Relaxed crystal structures

ScInO (R-3m), relaxed in r2SCAN:
{"group": "R-3m", "cell": {"a": 3.462, "c": 30.63}, "sites": [["Sc", "6c", 0, 0, 0.1222], ["In", "6c", 0, 0, 0.3719], ["O", "6c", 0, 0, 0.195]]}

CuInO3 (P63/mmc), relaxed in r2SCAN:
{"group": "P6_3/mmc", "cell": {"a": 3.425, "c": 11.11}, "sites": [["In", "2a", 0, 0, 0], ["Cu", "2c", "1/3", "2/3", 0.25], ["O", "2b", 0, 0, 0.25], ["O", "4f", "1/3", "2/3", 0.0848]]}

CuInO3 (Cmcm), no spin, relaxed in r2SCAN:
{"group": "Cmcm", "cell": {"a": 3.488, "b": 5.867, "c": 11.116}, "sites": [["In", "4a", 0, 0, 0], ["Cu", "4c", 0, 0.3444, 0.25], ["O", "4c", 0, 0.9512, 0.25], ["O", "8f", 0, 0.3358, 0.0845]]}

AgIn2O4 (Fd-3m), relaxed in r2SCAN:
{"group": "Fd-3m", "origin": 2, "cell": {"a": 9.217}, "sites": [["Ag", "8a", 0.125, 0.125, 0.125], ["In", "16d", 0.5, 0.5, 0.5], ["O", "32e", 0.2643, 0.2643, 0.2643]]}

Ag3In4O8 (R-3m), relaxed in r2SCAN:
{"group": "R-3m", "cell": {"a": 6.558, "c": 18.893}, "sites": [["Ag", "9e", 0.5, 0, 0], ["In", "3b", 0, 0, 0.5], ["In", "9d", 0.5, 0, 0.5], ["O", "6c", 0, 0, 0.1155], ["O", "18h", 0.4968, 0.5032, 0.1077]]}

Ag3In4O8 (R-3m), relaxed in HSEsol:
{"group": "R-3m", "cell": {"a": 6.504, "c": 18.662}, "sites": [["Ag", "9e", 0.5, 0, 0], ["In", "3b", 0, 0, 0.5], ["In", "9d", 0.5, 0, 0.5], ["O", "6c", 0, 0, 0.1161], ["O", "18h", 0.4964, 0.5036, 0.1072]]}

Ag3In4O8 (P2/m), relaxed in r2SCAN:
{"group": "P2/m", "cell": {"a": 11.359, "b": 3.282, "c": 7.523, "beta": 124.08}, "sites": [["Ag", "1d", 0.5, 0, 0], ["Ag", "2n", 0.2572, 0.5, -0.0001], ["In", "1c", 0, 0, 0.5], ["In", "1g", 0.5, 0, 0.5], ["In", "2n", 0.238, 0.5, 0.4798], ["O", "2m", 0.0996, 0, 0.3307], ["O", "2m", 0.6042, 0, 0.3301], ["O", "2n", 0.3545, 0.5, 0.3254], ["O", "2n", 0.8503, 0.5, 0.3228]]}

Ag3In4O8 (R-3m), relaxed in r2SCAN:
{"group": "R-3m", "cell": {"a": 6.501, "c": 16.732}, "sites": [["Ag", "9e", 0.5, 0, 0], ["In", "3b", 0, 0, 0.5], ["In", "9d", 0.5, 0, 0.5], ["O", "6c", 0, 0, 0.2342], ["O", "18h", 0.4983, 0.5017, 0.234]]}

AgInO2 (R-3m), no spin, relaxed in r2SCAN:
{"group": "R-3m", "cell": {"a": 3.246, "c": 17.454}, "sites": [["Ag", "3a", 0, 0, 0], ["In", "3b", 0, 0, 0.5], ["O", "6c", 0, 0, 0.2319]]}
